Relaxed structures: Li2AgAuTiS4

In Li2AgAuTiS4, every Ti atom was replaced by Zr, Sn or Hf. Each began in the structure of Li2AgAuTiS4, and the atoms and the lattice relaxed within its symmetry.

Li2AgAuTiS4 (I222), relaxed in LDA (VASP):
{"group": "I222", "cell": {"a": 5.716, "b": 5.803, "c": 10.445}, "sites": [["Ag", "2d", 0, 0.5, 0], ["Au", "2b", 0, 0.5, 0.5], ["Li", "4i", 0, 0, 0.2926], ["S", "8k", 0.2208, 0.2198, 0.8667], ["Ti", "2a", 0, 0, 0]]}

Li2AgAuZrS4 (I222), relaxed in PBEsol (our DFT code):
{"group": "I222", "cell": {"a": 5.881, "b": 5.979, "c": 10.944}, "sites": [["Ag", "2d", 0, 0.5, 0], ["Au", "2b", 0, 0.5, 0.5], ["Li", "4i", 0, 0, 0.2876], ["S", "8k", 0.2316, 0.2285, 0.8685], ["Zr", "2a", 0, 0, 0]]}

Li2AgAuZrS4 (I222), relaxed in LDA (VASP):
{"group": "I222", "cell": {"a": 5.841, "b": 5.918, "c": 10.699}, "sites": [["Ag", "2d", 0, 0.5, 0], ["Au", "2b", 0, 0.5, 0.5], ["Li", "4i", 0, 0, 0.2895], ["S", "8k", 0.232, 0.2301, 0.8663], ["Zr", "2a", 0, 0, 0]]}

Li2AgAuZrS4 (I222), relaxed in TM (VASP):
{"group": "I222", "cell": {"a": 5.905, "b": 6.02, "c": 10.692}, "sites": [["Ag", "2d", 0, 0.5, 0], ["Au", "2b", 0, 0.5, 0.5], ["Li", "4i", 0, 0, 0.2946], ["S", "8k", 0.23, 0.2265, 0.8629], ["Zr", "2a", 0, 0, 0]]}

Li2AgAuSnS4 (I222), unstable to distortion according to a learned potential, relaxed in PBEsol (our DFT code):
{"group": "I222", "cell": {"a": 5.927, "b": 6.194, "c": 10.167}, "sites": [["Ag", "2d", 0, 0.5, 0], ["Au", "2b", 0, 0.5, 0.5], ["Li", "4i", 0, 0, 0.3143], ["S", "8k", 0.2209, 0.2219, 0.8527], ["Sn", "2a", 0, 0, 0]]}

Li2AgAuSnS4 (I222), unstable to distortion according to a learned potential, relaxed in LDA (VASP):
{"group": "I222", "cell": {"a": 5.887, "b": 6.12, "c": 9.857}, "sites": [["Ag", "2d", 0, 0.5, 0], ["Au", "2b", 0, 0.5, 0.5], ["Li", "4i", 0, 0, 0.3206], ["S", "8k", 0.2222, 0.2241, 0.8486], ["Sn", "2a", 0, 0, 0]]}

Li2AgAuSnS4 (I222), unstable to distortion according to a learned potential, relaxed in TM (VASP):
{"group": "I222", "cell": {"a": 5.966, "b": 6.183, "c": 9.96}, "sites": [["Ag", "2d", 0, 0.5, 0], ["Au", "2b", 0, 0.5, 0.5], ["Li", "4i", 0, 0, 0.3202], ["S", "8k", 0.2198, 0.2201, 0.8478], ["Sn", "2a", 0, 0, 0]]}

Li2AgAuHfS4 (I222), relaxed in PBEsol (our DFT code):
{"group": "I222", "cell": {"a": 5.865, "b": 5.973, "c": 10.908}, "sites": [["Ag", "2d", 0, 0.5, 0], ["Au", "2b", 0, 0.5, 0.5], ["Hf", "2a", 0, 0, 0], ["Li", "4i", 0, 0, 0.2886], ["S", "8k", 0.2287, 0.2264, 0.8679]]}

Li2AgAuHfS4 (I222), relaxed in LDA (VASP):
{"group": "I222", "cell": {"a": 5.818, "b": 5.905, "c": 10.661}, "sites": [["Ag", "2d", 0, 0.5, 0], ["Au", "2b", 0, 0.5, 0.5], ["Hf", "2a", 0, 0, 0], ["Li", "4i", 0, 0, 0.2908], ["S", "8k", 0.2289, 0.2277, 0.8657]]}
